Relaxed surfaces of Co7Si18 (R-3m)

Miller indices refer to the conventional cell with roughly a = 3.8 Å, c = 81.0 Å. A slab's termination, or an adsorbate's site, needn't be the most stable one. Unless it was free, the lattice is the bulk crystal's, which may come from another functional.

A (0001) slab (14 Co and 36 Si atoms), relaxed in RPBE:
50
Lattice="3.8112 0 0 0 6.6012 0 0 0 39.6061" pbc="T T F"
Si 3.536 0.631 6.713
Si 3.137 5.068 7.658
Si 1.158 3.719 8.016
Si 1.656 1.328 8.061
Si 3.803 2.024 9.817
Si 2.01 5.436 9.814
Co 0.128 4.273 10.173
Co 1.904 0.972 10.442
Si 1.969 3.202 11.212
Si 0.025 6.466 11.262
Si 0.062 4.283 12.717
Si 1.949 0.98 12.797
Co 1.969 3.204 13.495
Co 0.042 6.461 13.541
Si 0.06 2.084 14.314
Si 1.951 5.38 14.347
Si 1.962 3.187 15.851
Si 0.052 6.479 15.883
Co 0.057 2.084 16.637
Co 1.957 5.379 16.67
Si 1.962 0.984 17.421
Si 0.052 4.277 17.434
Si 0.054 2.085 18.979
Si 1.958 5.38 18.996
Co 1.959 0.987 19.755
Co 0.052 4.277 19.772
Si 0.054 6.484 20.524
Si 1.958 3.179 20.551
Si 1.959 0.986 22.091
Si 0.053 4.274 22.108
Co 0.054 6.486 22.848
Co 1.959 3.173 22.899
Si 1.959 5.387 23.631
Si 0.053 2.071 23.683
Si 1.959 3.168 25.222
Si 0.053 6.486 25.175
Co 0.053 2.048 26.047
Co 1.959 5.407 25.963
Si 0.053 4.278 26.714
Si 1.959 0.978 26.832
Si 1.96 5.372 28.227
Si 0.053 2.077 28.355
Co 0.054 4.277 29.055
Co 1.955 0.952 29.37
Si 0.05 6.438 29.696
Si 1.96 3.232 29.771
Si 0.085 4.677 31.399
Si 1.977 6.33 31.479
Si 1.957 2.024 31.961
Si 0.052 2.947 33.068

A (0001) slab with H added as an adsorbate (28 Co, 1 H and 72 Si atoms), relaxed in RPBE with the first 52 atoms held:
101
Lattice="3.8112 6.6012 0 -3.8112 6.6012 0 0 0 39.6061" pbc="T T F"
Si -0.276 0.631 5.463
Si -0.276 7.232 5.463
Si -0.674 5.068 6.408
Si -0.674 11.669 6.408
Si 1.158 3.719 6.766
Si -2.155 7.929 6.811
Si 1.656 7.929 6.811
Si 1.158 10.32 6.766
Si -0.008 2.024 8.567
Si -1.801 5.436 8.564
Si 2.01 5.436 8.564
Si -0.008 8.625 8.567
Co 0.128 4.273 8.923
Co 0.128 10.874 8.923
Co -1.907 7.573 9.192
Co 1.904 7.573 9.192
Si -1.842 3.202 9.962
Si 0.025 6.466 10.012
Si -1.842 9.803 9.962
Si 0.025 13.067 10.012
Si 0.062 4.283 11.467
Si -1.862 7.581 11.547
Si 1.949 7.581 11.547
Si 0.062 10.884 11.467
Co -1.842 3.204 12.245
Co -1.842 9.805 12.245
Co 0.042 6.461 12.291
Co 0.042 13.062 12.291
Si 0.06 2.084 13.064
Si -1.86 5.38 13.097
Si 1.951 5.38 13.097
Si 0.06 8.685 13.064
Si 0.052 6.479 14.633
Si -1.849 9.788 14.601
Si 1.962 9.788 14.601
Si 0.052 13.08 14.633
Co 0.057 2.084 15.387
Co -1.854 5.379 15.42
Co 1.957 5.379 15.42
Co 0.057 8.686 15.387
Si 0.052 4.277 16.184
Si -1.85 7.586 16.171
Si 1.962 7.586 16.171
Si 0.052 10.878 16.184
Si 0.054 2.085 17.729
Si -1.853 5.38 17.746
Si 1.958 5.38 17.746
Si 0.054 8.686 17.729
Co 0.052 4.277 18.522
Co -1.852 7.588 18.505
Co 1.959 7.588 18.505
Co 0.052 10.878 18.522
Si 0.053 6.485 19.272
Si -1.853 9.779 19.299
Si 1.958 9.779 19.299
Si 0.053 13.086 19.269
Si -1.854 7.584 20.84
Si 1.956 7.584 20.84
Si 0.051 4.269 20.859
Si 0.051 10.87 20.857
Co 0.051 6.483 21.599
Co -1.854 9.772 21.648
Co 1.956 9.772 21.648
Co 0.051 13.084 21.594
Si 0.051 2.069 22.429
Si -1.854 5.386 22.381
Si 1.957 5.386 22.381
Si 0.051 8.67 22.435
Si 0.051 6.482 23.923
Si 0.051 13.081 23.917
Si -1.854 9.766 23.968
Si 1.956 9.766 23.968
Co -1.857 5.401 24.719
Co 1.959 5.401 24.719
Co 0.051 2.042 24.798
Co 0.051 8.647 24.807
Si 0.051 4.272 25.452
Si 0.051 10.873 25.463
Si -1.854 7.576 25.567
Si 1.956 7.576 25.567
Si -1.853 5.377 26.978
Si 1.955 5.377 26.978
Si 0.051 2.082 27.097
Si 0.051 8.669 27.115
Co 0.051 4.28 27.797
Co 0.051 10.871 27.819
Co -1.859 7.548 28.155
Co 1.959 7.548 28.155
Si 0.05 6.432 28.44
Si 0.05 13.04 28.391
Si -1.849 3.235 28.499
Si -1.86 9.836 28.499
Si 0.054 4.658 30.151
Si -1.839 6.287 30.24
Si 1.944 6.287 30.24
Si 0.054 11.379 30.151
Si -1.989 8.581 30.637
Si 2.088 8.581 30.637
Si 0.05 9.43 31.47
Si 0.05 2.975 31.882
H 0.05 9.666 32.955

A (0001) slab with S added as an adsorbate (28 Co, 1 S and 72 Si atoms), relaxed in RPBE with the first 52 atoms held:
101
Lattice="3.8112 6.6012 0 -3.8112 6.6012 0 0 0 39.6061" pbc="T T F"
Si -0.276 0.631 5.463
Si -0.276 7.232 5.463
Si -0.674 5.068 6.408
Si -0.674 11.669 6.408
Si 1.158 3.719 6.766
Si -2.155 7.929 6.811
Si 1.656 7.929 6.811
Si 1.158 10.32 6.766
Si -0.008 2.024 8.567
Si -1.801 5.436 8.564
Si 2.01 5.436 8.564
Si -0.008 8.625 8.567
Co 0.128 4.273 8.923
Co 0.128 10.874 8.923
Co -1.907 7.573 9.192
Co 1.904 7.573 9.192
Si -1.842 3.202 9.962
Si 0.025 6.466 10.012
Si -1.842 9.803 9.962
Si 0.025 13.067 10.012
Si 0.062 4.283 11.467
Si -1.862 7.581 11.547
Si 1.949 7.581 11.547
Si 0.062 10.884 11.467
Co -1.842 3.204 12.245
Co -1.842 9.805 12.245
Co 0.042 6.461 12.291
Co 0.042 13.062 12.291
Si 0.06 2.084 13.064
Si -1.86 5.38 13.097
Si 1.951 5.38 13.097
Si 0.06 8.685 13.064
Si 0.052 6.479 14.633
Si -1.849 9.788 14.601
Si 1.962 9.788 14.601
Si 0.052 13.08 14.633
Co 0.057 2.084 15.387
Co -1.854 5.379 15.42
Co 1.957 5.379 15.42
Co 0.057 8.686 15.387
Si 0.052 4.277 16.184
Si -1.85 7.586 16.171
Si 1.962 7.586 16.171
Si 0.052 10.878 16.184
Si 0.054 2.085 17.729
Si -1.853 5.38 17.746
Si 1.958 5.38 17.746
Si 0.054 8.686 17.729
Co 0.052 4.277 18.522
Co -1.852 7.588 18.505
Co 1.959 7.588 18.505
Co 0.052 10.878 18.522
Si 0.053 6.484 19.275
Si -1.853 9.78 19.299
Si 1.958 9.78 19.281
Si 0.053 13.085 19.275
Si -1.852 7.583 20.842
Si 1.959 7.579 20.836
Si 0.057 4.273 20.854
Si 0.051 10.875 20.854
Co 0.057 6.482 21.604
Co 1.959 9.772 21.61
Co 0.05 13.083 21.604
Co -1.852 9.776 21.65
Si 0.049 2.073 22.411
Si -1.852 5.378 22.366
Si 1.959 5.385 22.4
Si 0.058 8.674 22.411
Si 0.058 6.479 23.93
Si 1.96 9.766 23.928
Si 0.05 13.079 23.93
Si -1.851 9.772 23.975
Co -1.852 5.372 24.691
Co 0.037 2.063 24.769
Co 1.959 5.397 24.752
Co 0.071 8.664 24.769
Si 0.057 4.274 25.487
Si -1.851 7.577 25.482
Si 0.051 10.875 25.487
Si 1.96 7.579 25.571
Si -1.851 5.358 26.944
Si 1.96 5.333 27.029
Si 0.069 2.108 27.069
Si 0.04 8.709 27.069
Co 0.047 4.273 27.886
Co -1.851 7.558 27.852
Co 0.063 10.874 27.886
Co 1.96 7.537 28.177
Si -3.717 6.485 28.336
Si 0.015 6.485 28.335
Si -1.851 3.222 28.445
Si -1.851 9.742 28.725
Si -1.852 6.696 30.13
Si -0.1 4.883 30.162
Si 0.207 11.483 30.162
Si 1.959 6.139 30.254
Si 1.961 8.403 30.441
Si -1.851 8.894 31.133
Si -0.293 3.056 31.66
Si 0.403 9.656 31.659
S -1.852 3.381 33.239

A (0001) slab with S added as an adsorbate (28 Co, 1 S and 72 Si atoms), relaxed in RPBE with the first 52 atoms held:
101
Lattice="3.8112 6.6012 0 -3.8112 6.6012 0 0 0 39.6061" pbc="T T F"
Si -0.276 0.631 5.463
Si -0.276 7.232 5.463
Si -0.674 5.068 6.408
Si -0.674 11.669 6.408
Si 1.158 3.719 6.766
Si -2.155 7.929 6.811
Si 1.656 7.929 6.811
Si 1.158 10.32 6.766
Si -0.008 2.024 8.567
Si -1.801 5.436 8.564
Si 2.01 5.436 8.564
Si -0.008 8.625 8.567
Co 0.128 4.273 8.923
Co 0.128 10.874 8.923
Co -1.907 7.573 9.192
Co 1.904 7.573 9.192
Si -1.842 3.202 9.962
Si 0.025 6.466 10.012
Si -1.842 9.803 9.962
Si 0.025 13.067 10.012
Si 0.062 4.283 11.467
Si -1.862 7.581 11.547
Si 1.949 7.581 11.547
Si 0.062 10.884 11.467
Co -1.842 3.204 12.245
Co -1.842 9.805 12.245
Co 0.042 6.461 12.291
Co 0.042 13.062 12.291
Si 0.06 2.084 13.064
Si -1.86 5.38 13.097
Si 1.951 5.38 13.097
Si 0.06 8.685 13.064
Si 0.052 6.479 14.633
Si -1.849 9.788 14.601
Si 1.962 9.788 14.601
Si 0.052 13.08 14.633
Co 0.057 2.084 15.387
Co -1.854 5.379 15.42
Co 1.957 5.379 15.42
Co 0.057 8.686 15.387
Si 0.052 4.277 16.184
Si -1.85 7.586 16.171
Si 1.962 7.586 16.171
Si 0.052 10.878 16.184
Si 0.054 2.085 17.729
Si -1.853 5.38 17.746
Si 1.958 5.38 17.746
Si 0.054 8.686 17.729
Co 0.052 4.277 18.522
Co -1.852 7.588 18.505
Co 1.959 7.588 18.505
Co 0.052 10.878 18.522
Si 0.053 6.485 19.272
Si -1.853 9.78 19.296
Si 1.958 9.78 19.296
Si 0.053 13.086 19.275
Si -1.853 7.585 20.841
Si 1.96 7.585 20.841
Si 0.054 4.273 20.856
Si 0.054 10.875 20.858
Co 0.054 6.485 21.598
Co -1.853 9.776 21.641
Co 1.961 9.776 21.641
Co 0.054 13.086 21.604
Si 0.054 2.074 22.429
Si -1.852 5.387 22.38
Si 1.959 5.387 22.38
Si 0.054 8.676 22.421
Si 0.054 6.488 23.927
Si 0.054 13.092 23.931
Si -1.851 9.774 23.965
Si 1.958 9.774 23.965
Co -1.85 5.404 24.715
Co 1.958 5.404 24.715
Co 0.053 2.061 24.79
Co 0.054 8.656 24.781
Si 0.055 4.281 25.472
Si 0.055 10.88 25.462
Si -1.853 7.586 25.568
Si 1.96 7.586 25.568
Si -1.852 5.379 26.979
Si 1.958 5.38 26.979
Si 0.052 2.087 27.1
Si 0.052 8.699 27.084
Co 0.055 4.279 27.832
Co 0.054 10.892 27.81
Co -1.848 7.562 28.078
Co 1.953 7.562 28.079
Si 0.052 6.457 28.402
Si 0.052 13.058 28.431
Si -1.85 3.234 28.517
Si -1.852 9.835 28.517
Si 0.036 4.795 30.167
Si -1.872 6.367 30.209
Si 1.952 6.364 30.209
Si 0.035 11.304 30.156
Si -1.746 8.649 30.68
Si 1.853 8.648 30.68
Si 0.053 2.897 31.667
Si 0.054 9.625 31.902
S 0.052 3.078 33.67

A (0001) slab (28 Co and 72 Si atoms), relaxed in RPBE with the first 52 atoms held:
100
Lattice="3.8112 6.6012 0 -3.8112 6.6012 0 0 0 39.6061" pbc="T T F"
Si -0.276 0.631 5.463
Si -0.276 7.232 5.463
Si -0.674 5.068 6.408
Si -0.674 11.669 6.408
Si 1.158 3.719 6.766
Si -2.155 7.929 6.811
Si 1.656 7.929 6.811
Si 1.158 10.32 6.766
Si -0.008 2.024 8.567
Si -1.801 5.436 8.564
Si 2.01 5.436 8.564
Si -0.008 8.625 8.567
Co 0.128 4.273 8.923
Co 0.128 10.874 8.923
Co -1.907 7.573 9.192
Co 1.904 7.573 9.192
Si -1.842 3.202 9.962
Si 0.025 6.466 10.012
Si -1.842 9.803 9.962
Si 0.025 13.067 10.012
Si 0.062 4.283 11.467
Si -1.862 7.581 11.547
Si 1.949 7.581 11.547
Si 0.062 10.884 11.467
Co -1.842 3.204 12.245
Co -1.842 9.805 12.245
Co 0.042 6.461 12.291
Co 0.042 13.062 12.291
Si 0.06 2.084 13.064
Si -1.86 5.38 13.097
Si 1.951 5.38 13.097
Si 0.06 8.685 13.064
Si 0.052 6.479 14.633
Si -1.849 9.788 14.601
Si 1.962 9.788 14.601
Si 0.052 13.08 14.633
Co 0.057 2.084 15.387
Co -1.854 5.379 15.42
Co 1.957 5.379 15.42
Co 0.057 8.686 15.387
Si 0.052 4.277 16.184
Si -1.85 7.586 16.171
Si 1.962 7.586 16.171
Si 0.052 10.878 16.184
Si 0.054 2.085 17.729
Si -1.853 5.38 17.746
Si 1.958 5.38 17.746
Si 0.054 8.686 17.729
Co 0.052 4.277 18.522
Co -1.852 7.588 18.505
Co 1.959 7.588 18.505
Co 0.052 10.878 18.522
Si 0.053 6.485 19.271
Si -1.853 9.78 19.298
Si 1.958 9.78 19.298
Si 0.053 13.087 19.271
Si -1.851 7.587 20.839
Si 1.96 7.587 20.839
Si 0.054 4.272 20.857
Si 0.054 10.874 20.857
Co 0.054 6.487 21.596
Co -1.851 9.775 21.647
Co 1.96 9.775 21.646
Co 0.054 13.088 21.596
Si 0.054 2.073 22.423
Si -1.851 5.388 22.371
Si 1.96 5.388 22.372
Si 0.054 8.674 22.423
Si 0.055 6.487 23.923
Si 0.054 13.088 23.923
Si -1.851 9.768 23.97
Si 1.96 9.768 23.969
Co -1.851 5.406 24.703
Co 1.96 5.405 24.706
Co 0.054 2.049 24.79
Co 0.055 8.65 24.79
Si 0.054 4.278 25.453
Si 0.055 10.879 25.453
Si -1.851 7.58 25.569
Si 1.96 7.579 25.569
Si -1.852 5.374 26.968
Si 1.96 5.37 26.969
Si 0.054 2.078 27.098
Si 0.055 8.679 27.098
Co 0.052 4.279 27.795
Co 0.057 10.88 27.794
Co -1.85 7.556 28.105
Co 1.961 7.551 28.106
Si 0.053 6.442 28.437
Si 0.057 13.043 28.437
Si -1.851 3.228 28.514
Si -1.851 9.84 28.514
Si 0.05 4.675 30.13
Si 0.043 11.275 30.13
Si -1.856 6.339 30.218
Si 1.956 6.335 30.215
Si -1.851 8.634 30.7
Si 1.96 8.628 30.704
Si 0.055 2.956 31.807
Si 0.055 9.557 31.807
